Relaxed structures: F-43m CdS(110) on P4/nmm LaCuOSe(100)

3 cells of CdS(110) on 2 of LaCuOSe(100), with [1-10] along [010]; the film is strained by −0.5% and −2.5% in the plane and +1.5% along its normal. The learned potential PET-MAD placed the film on the substrate, for up to three pairs of terminations. DFT then relaxed up to 6 Å on each side of the interface, with the rest of the substrate held and the rest of the film rigid, and the same atoms of each slab alone.

The interface (33 Cd, 18 Cu, 18 La, 18 O, 33 S and 18 Se atoms), relaxed in r2SCAN+rVV10:
138
Lattice="4.0426 0 0 0 17.4965 0 0 0 53.76" pbc="T T F"
Se 2.026 7.376 7.116
Se 2.026 16.124 7.116
O 0.002 3.959 7.18
O 0.002 12.707 7.18
La 2.023 2.94 7.359
La 2.023 11.688 7.359
Cu 0.007 8.452 7.709
Cu 0.007 17.2 7.709
La 0.001 5.516 9.046
La 0.001 14.265 9.046
O 2.022 4.322 9.145
O 2.022 13.07 9.145
Cu 2.028 8.581 9.303
Cu 2.028 17.329 9.303
Se 0.005 1.455 9.353
Se 0.005 10.203 9.353
O 0.001 4.395 11.195
O 0.001 13.143 11.195
La 2.022 3.161 11.274
Se 2.024 7.193 11.278
Cu 0.005 8.653 11.297
La 2.022 11.91 11.274
Se 2.024 15.941 11.278
Cu 0.005 17.401 11.297
Cu 2.021 0 13.258
Se 0 1.47 13.258
O 2.021 4.374 13.258
La 0 5.61 13.258
Cu 2.021 8.748 13.258
Se 0 10.219 13.258
O 2.021 13.122 13.258
La 0 14.358 13.258
Cu 0 0 15.28
La 2.021 3.139 15.28
O 0 4.374 15.28
Se 2.021 7.278 15.28
Cu 0 8.748 15.28
La 2.021 11.887 15.28
O 0 13.122 15.28
Se 2.021 16.026 15.28
Cu 2.021 0 17.301
Se 0 1.47 17.301
O 2.021 4.374 17.301
La 0 5.61 17.301
Cu 2.021 8.748 17.301
Se 0 10.219 17.301
O 2.021 13.122 17.301
La 0 14.358 17.301
Cu 0.027 8.699 19.247
La 2.076 3.111 19.276
O 0.046 4.365 19.251
Se 2.046 7.257 19.254
Se 2.044 15.947 19.346
Cu 0.07 17.436 19.316
La 1.946 11.909 19.355
O 3.971 13.124 19.477
Cu 2.277 0.046 21.159
Se 0.132 1.633 21.233
Cu 1.925 8.702 21.216
O 2.111 4.332 21.262
La 0.092 5.567 21.29
Se 3.929 10.17 21.262
O 1.866 12.945 21.623
La 3.894 14.096 21.694
Cu 0.328 17.294 22.691
Cu 0.1 8.465 23.038
Se 2.132 7.107 23.096
La 2.157 3.328 23.335
O 0.118 4.378 23.277
La 1.755 11.361 23.43
Se 2.348 16.332 23.397
O 3.754 12.416 23.692
S 0.338 9.11 25.379
S 0.421 2.074 25.515
Cd 2.429 0.431 25.58
Cd 2.364 7.491 25.702
S 1.209 14.452 25.699
Cd 3.281 13.115 25.935
Cd 0.491 3.897 27.314
S 2.511 5.546 27.339
S 2.579 11.404 27.665
Cd 0.541 9.925 27.796
Cd 0.781 15.628 27.843
S 2.795 17.108 27.899
S 0.602 2.754 29.629
Cd 2.59 6.774 29.62
S 0.572 8.335 29.721
Cd 2.622 1.235 29.804
Cd 2.545 12.748 29.765
S 0.53 14.187 29.857
Cd 0.57 4.01 31.831
S 2.591 5.521 31.83
Cd 0.57 9.842 31.831
S 2.591 11.353 31.83
Cd 0.57 15.675 31.831
S 2.591 17.185 31.83
Cd 2.592 1.094 33.934
S 0.57 2.605 33.932
Cd 2.592 6.926 33.934
S 0.57 8.437 33.932
Cd 2.592 12.758 33.934
S 0.57 14.269 33.932
Cd 0.57 4.01 36.037
S 2.591 5.521 36.035
Cd 0.57 9.842 36.037
S 2.591 11.353 36.035
Cd 0.57 15.675 36.037
S 2.591 17.185 36.035
Cd 2.592 1.094 38.139
S 0.57 2.605 38.138
Cd 2.592 6.926 38.139
S 0.57 8.437 38.138
Cd 2.592 12.758 38.139
S 0.57 14.269 38.138
Cd 0.57 4.01 40.242
S 2.591 5.521 40.241
Cd 0.57 9.842 40.242
S 2.591 11.353 40.241
Cd 0.57 15.675 40.242
S 2.591 17.185 40.241
Cd 2.592 1.142 42.285
Cd 2.592 6.974 42.285
Cd 2.592 12.806 42.285
S 0.571 2.651 42.377
S 0.571 8.483 42.377
S 0.571 14.315 42.377
S 2.593 5.53 44.367
S 2.593 11.363 44.367
S 2.593 17.195 44.367
Cd 0.572 4.026 44.557
Cd 0.572 9.858 44.557
Cd 0.572 15.691 44.557
Cd 2.593 1.53 46.022
Cd 2.593 7.362 46.022
Cd 2.593 13.194 46.022
S 0.572 2.734 46.698
S 0.572 8.566 46.698
S 0.572 14.398 46.698

The strained slab of F-43m CdS(110) alone (33 Cd and 33 S atoms), relaxed in r2SCAN+rVV10:
66
Lattice="4.0426 0 0 0 17.4965 0 0 0 34.56" pbc="T T F"
S 0.577 2.7 6.619
S 0.577 8.532 6.619
S 0.577 14.364 6.619
Cd 2.598 1.497 7.295
Cd 2.598 7.329 7.295
Cd 2.598 13.161 7.295
Cd 0.574 3.995 8.759
Cd 0.574 9.827 8.759
Cd 0.574 15.659 8.759
S 2.596 5.497 8.95
S 2.596 11.329 8.95
S 2.596 17.161 8.95
S 0.574 2.616 10.937
S 0.574 8.448 10.937
S 0.574 14.28 10.937
Cd 2.595 1.107 11.033
Cd 2.595 6.939 11.033
Cd 2.595 12.772 11.033
Cd 0.57 3.972 13.074
S 2.591 5.483 13.073
Cd 0.57 9.804 13.074
S 2.591 11.315 13.073
Cd 0.57 15.636 13.074
S 2.591 17.147 13.073
Cd 2.592 1.056 15.177
S 0.57 2.567 15.176
Cd 2.592 6.888 15.177
S 0.57 8.399 15.176
Cd 2.592 12.72 15.177
S 0.57 14.231 15.176
Cd 0.57 3.972 17.28
S 2.591 5.483 17.279
Cd 0.57 9.804 17.28
S 2.591 11.315 17.279
Cd 0.57 15.636 17.28
S 2.591 17.147 17.279
Cd 2.592 1.056 19.383
S 0.57 2.567 19.382
Cd 2.592 6.888 19.383
S 0.57 8.399 19.382
Cd 2.592 12.72 19.383
S 0.57 14.231 19.382
Cd 0.57 3.972 21.486
S 2.591 5.483 21.484
Cd 0.57 9.804 21.486
S 2.591 11.315 21.484
Cd 0.57 15.636 21.486
S 2.591 17.147 21.484
Cd 2.592 1.103 23.528
Cd 2.592 6.936 23.528
Cd 2.592 12.768 23.528
S 0.571 2.612 23.621
S 0.571 8.445 23.621
S 0.571 14.277 23.621
S 2.593 5.492 25.61
S 2.593 11.324 25.61
S 2.593 17.156 25.61
Cd 0.572 3.988 25.801
Cd 0.572 9.82 25.801
Cd 0.572 15.652 25.801
Cd 2.593 1.492 27.266
Cd 2.593 7.324 27.266
Cd 2.593 13.156 27.266
S 0.573 2.696 27.941
S 0.573 8.528 27.941
S 0.573 14.36 27.941
